Relaxed point defects in Fe35Ga2Al7Si26 (R-3)

Each is one defect in a periodic cell, named by the atoms that it adds and removes. Nearby atoms may have rearranged, and its site needn't be the most stable one. Unless it was free, the lattice is the bulk crystal's, which may come from another functional.

One Fe vacancy (Al7Fe34Ga2Si26, net moment 0.9 μB), relaxed in r2SCAN:
69
Lattice="-5.1496 2.9731 7.9458 -5.1496 -2.9731 -7.9458 0 -5.9462 7.9458" pbc="T T T"
Ga -5.15 -2.973 -5.699
Fe -5.15 -2.973 -3.147
Si -5.863 -5.093 -2.375
Si -2.957 -2.531 -2.375
Si -6.629 -1.296 -2.375
Fe -3.667 -4.643 -1.602
Fe -7.337 -3.422 -1.602
Fe -4.445 -0.854 -1.602
Al -4.426 -6.826 -0.771
Si -5.15 -2.973 -0.803
Al -8.848 -1.673 -0.771
Al -2.175 -0.421 -0.771
Fe -5.897 -5.04 0.006
Fe -2.986 -2.587 0.006
Fe -6.566 -1.292 0.006
Si -3.68 -4.675 0.779
Si -7.358 -3.395 0.779
Si -4.41 -0.85 0.779
Fe -5.15 -2.973 1.557
Fe -4.38 -6.683 1.677
Fe -8.747 -1.785 1.677
Fe -2.322 -0.452 1.677
Si -5.892 -5.078 2.397
Si -2.956 -2.564 2.397
Si -6.601 -1.278 2.397
Fe -6.625 -7.205 3.221
Fe -3.632 -4.663 3.175
Fe -7.372 -3.442 3.175
Fe -0.747 -2.135 3.221
Fe -4.445 -0.814 3.175
Fe -8.077 0.42 3.221
Si -4.404 -6.8 3.993
Si -8.091 -5.532 3.953
Si -1.463 -4.241 3.953
Al -5.15 -2.973 3.973
Si -8.836 -1.705 3.993
Si -2.208 -0.414 3.993
Si -5.895 0.854 3.953
Fe -2.222 -6.367 4.725
Fe -9.552 -3.812 4.725
Fe -3.675 1.259 4.725
Fe -5.854 -5.132 4.771
Fe -2.927 -2.504 4.771
Fe -6.667 -1.283 4.771
Si -3.698 -4.668 5.549
Si -7.343 -3.383 5.549
Si -4.408 -0.869 5.549
Fe -7.977 -5.494 6.269
Fe -1.552 -4.161 6.269
Fe -5.919 0.736 6.269
Fe -5.15 -2.973 6.389
Si -5.889 -5.097 7.167
Si -2.941 -2.552 7.167
Si -6.619 -1.271 7.167
Fe -3.734 -4.654 7.94
Fe -7.313 -3.359 7.94
Fe -4.402 -0.906 7.94
Al -8.125 -5.526 8.717
Al -1.451 -4.273 8.717
Si -5.15 -2.973 8.749
Al -5.873 0.88 8.717
Fe -5.854 -5.092 9.548
Fe -2.962 -2.524 9.548
Fe -6.632 -1.303 9.548
Si -3.67 -4.65 10.321
Si -7.342 -3.416 10.321
Si -4.437 -0.853 10.321
Fe -5.15 -2.973 11.093
Ga -5.15 -2.973 13.645
